Relaxed surfaces of CoGe (P213)

Miller indices refer to the conventional cell with roughly a = 4.6 Å. A slab's termination, or an adsorbate's site, needn't be the most stable one. Unless it was free, the lattice is the bulk crystal's, which may come from another functional.

A (110) slab with H added as an adsorbate (Co24Ge24H), relaxed in RPBE with the first 30 atoms held:
49
Lattice="6.6081 0 0 0 9.3453 0 0 0 23.4602" pbc="T T F"
Ge 1.416 3.011 5.758
Ge 1.416 7.683 5.758
Ge 5.426 4.053 6.287
Ge 5.426 8.725 6.287
Co 0.874 0.623 6.483
Co 0.874 5.295 6.483
Co 5.073 1.781 7.159
Co 5.073 6.454 7.159
Co 3.242 3.938 7.255
Co 3.242 8.611 7.255
Ge 2.776 1.55 7.713
Ge 2.776 6.222 7.713
Co 0.757 2.963 8.1
Co 0.757 7.636 8.1
Ge 0.009 0.743 8.642
Ge 0.009 5.416 8.642
Ge 4.949 3.107 9.069
Ge 4.949 7.78 9.069
Ge 2.272 3.916 9.623
Ge 2.272 8.588 9.623
Co 4.191 0.657 9.656
Co 4.191 5.33 9.656
Co 1.645 1.689 10.374
Co 1.645 6.362 10.374
Co 0.007 4.025 10.586
Co 0.007 8.698 10.586
Ge 5.988 1.579 11.337
Co 4.069 2.993 11.304
Ge 5.988 6.252 11.337
Co 4.069 7.666 11.304
Ge 3.317 0.756 11.896
Ge 3.297 5.452 11.883
Ge 1.641 7.753 12.307
Ge 1.631 3.044 12.354
Co 0.855 0.604 12.887
Co 0.908 5.287 12.857
Ge 5.51 3.935 13.138
Ge 5.488 8.599 13.389
Co 5.005 1.7 13.647
Co 5.038 6.286 13.718
Co 3.213 4.096 13.774
Co 3.148 8.826 13.841
Co 0.714 2.818 14.534
Co 0.824 7.506 14.474
Ge 2.959 1.837 14.735
Ge 2.867 6.328 14.68
H 5.907 2.072 14.99
Ge 0.227 5.253 15.196
Ge 0.914 0.396 15.34

A (110) slab with H added as an adsorbate (Co24Ge24H), relaxed in RPBE with the first 30 atoms held:
49
Lattice="6.6081 0 0 0 9.3453 0 0 0 23.4602" pbc="T T F"
Ge 1.416 3.011 5.758
Ge 1.416 7.683 5.758
Ge 5.426 4.053 6.287
Ge 5.426 8.725 6.287
Co 0.874 0.623 6.483
Co 0.874 5.295 6.483
Co 5.073 1.781 7.159
Co 5.073 6.454 7.159
Co 3.242 3.938 7.255
Co 3.242 8.611 7.255
Ge 2.776 1.55 7.713
Ge 2.776 6.222 7.713
Co 0.757 2.963 8.1
Co 0.757 7.636 8.1
Ge 0.009 0.743 8.642
Ge 0.009 5.416 8.642
Ge 4.949 3.107 9.069
Ge 4.949 7.78 9.069
Ge 2.272 3.916 9.623
Ge 2.272 8.588 9.623
Co 4.191 0.657 9.656
Co 4.191 5.33 9.656
Co 1.645 1.689 10.374
Co 1.645 6.362 10.374
Co 0.007 4.025 10.586
Co 0.007 8.698 10.586
Ge 5.988 1.579 11.337
Co 4.069 2.993 11.304
Ge 5.988 6.252 11.337
Co 4.069 7.666 11.304
Ge 3.313 0.764 11.884
Ge 3.309 5.443 11.895
Ge 1.653 3.079 12.31
Ge 1.644 7.751 12.309
Co 0.911 0.629 12.853
Co 0.895 5.294 12.862
Ge 5.499 3.869 13.238
Ge 5.507 8.557 13.237
Co 5.036 1.588 13.704
Co 5.013 6.28 13.684
Co 3.203 4.103 13.849
Co 3.206 8.776 13.783
Co 0.81 2.959 14.473
Co 0.791 7.608 14.475
Ge 2.852 1.673 14.673
Ge 2.838 6.384 14.664
Ge 0.249 0.663 15.199
Ge 0.16 5.36 15.189
H 2.998 4.349 15.336

A (110) slab with S added as an adsorbate (Co24Ge24S), relaxed in RPBE with the first 30 atoms held:
49
Lattice="6.6081 0 0 0 9.3453 0 0 0 23.4602" pbc="T T F"
Ge 1.416 3.011 5.758
Ge 1.416 7.683 5.758
Ge 5.426 4.053 6.287
Ge 5.426 8.725 6.287
Co 0.874 0.623 6.483
Co 0.874 5.295 6.483
Co 5.073 1.781 7.159
Co 5.073 6.454 7.159
Co 3.242 3.938 7.255
Co 3.242 8.611 7.255
Ge 2.776 1.55 7.713
Ge 2.776 6.222 7.713
Co 0.757 2.963 8.1
Co 0.757 7.636 8.1
Ge 0.009 0.743 8.642
Ge 0.009 5.416 8.642
Ge 4.949 3.107 9.069
Ge 4.949 7.78 9.069
Ge 2.272 3.916 9.623
Ge 2.272 8.588 9.623
Co 4.191 0.657 9.656
Co 4.191 5.33 9.656
Co 1.645 1.689 10.374
Co 1.645 6.362 10.374
Co 0.007 4.025 10.586
Co 0.007 8.698 10.586
Ge 5.988 1.579 11.337
Co 4.069 2.993 11.304
Ge 5.988 6.252 11.337
Co 4.069 7.666 11.304
Ge 3.29 0.792 11.878
Ge 3.313 5.444 11.898
Ge 1.63 3.099 12.285
Ge 1.638 7.731 12.319
Co 0.902 0.602 12.84
Co 0.863 5.313 12.969
Ge 5.484 8.629 13.091
Ge 5.509 3.935 13.385
Co 5.007 1.644 13.7
Co 3.161 4.135 13.799
Co 5.032 6.386 13.803
Co 3.215 8.762 13.755
Co 0.829 2.797 14.423
Co 0.684 7.736 14.509
Ge 2.838 1.601 14.666
Ge 2.837 6.528 14.718
Ge 0.156 0.675 15.181
Ge 1.17 4.777 15.534
S 6.074 6.468 15.727

A (110) slab with S added as an adsorbate (Co24Ge24S), relaxed in RPBE with the first 30 atoms held:
49
Lattice="6.6081 0 0 0 9.3453 0 0 0 23.4602" pbc="T T F"
Ge 1.416 3.011 5.758
Ge 1.416 7.683 5.758
Ge 5.426 4.053 6.287
Ge 5.426 8.725 6.287
Co 0.874 0.623 6.483
Co 0.874 5.295 6.483
Co 5.073 1.781 7.159
Co 5.073 6.454 7.159
Co 3.242 3.938 7.255
Co 3.242 8.611 7.255
Ge 2.776 1.55 7.713
Ge 2.776 6.222 7.713
Co 0.757 2.963 8.1
Co 0.757 7.636 8.1
Ge 0.009 0.743 8.642
Ge 0.009 5.416 8.642
Ge 4.949 3.107 9.069
Ge 4.949 7.78 9.069
Ge 2.272 3.916 9.623
Ge 2.272 8.588 9.623
Co 4.191 0.657 9.656
Co 4.191 5.33 9.656
Co 1.645 1.689 10.374
Co 1.645 6.362 10.374
Co 0.007 4.025 10.586
Co 0.007 8.698 10.586
Ge 5.988 1.579 11.337
Co 4.069 2.993 11.304
Ge 5.988 6.252 11.337
Co 4.069 7.666 11.304
Ge 3.304 0.786 11.883
Ge 3.3 5.431 11.883
Ge 1.638 7.763 12.286
Ge 1.608 3.077 12.362
Co 0.902 0.657 12.877
Co 0.849 5.301 12.944
Ge 5.486 8.591 13.173
Ge 5.498 3.895 13.271
Co 4.993 1.614 13.68
Co 4.942 6.328 13.674
Co 3.194 4.106 13.781
Co 3.195 8.745 13.76
Co 0.795 7.743 14.462
Ge 2.829 1.629 14.647
Co 0.795 2.831 14.619
Ge 2.765 6.376 14.627
Ge 0.147 0.625 15.214
Ge 6.584 5.738 15.267
S 0.563 3.986 16.477
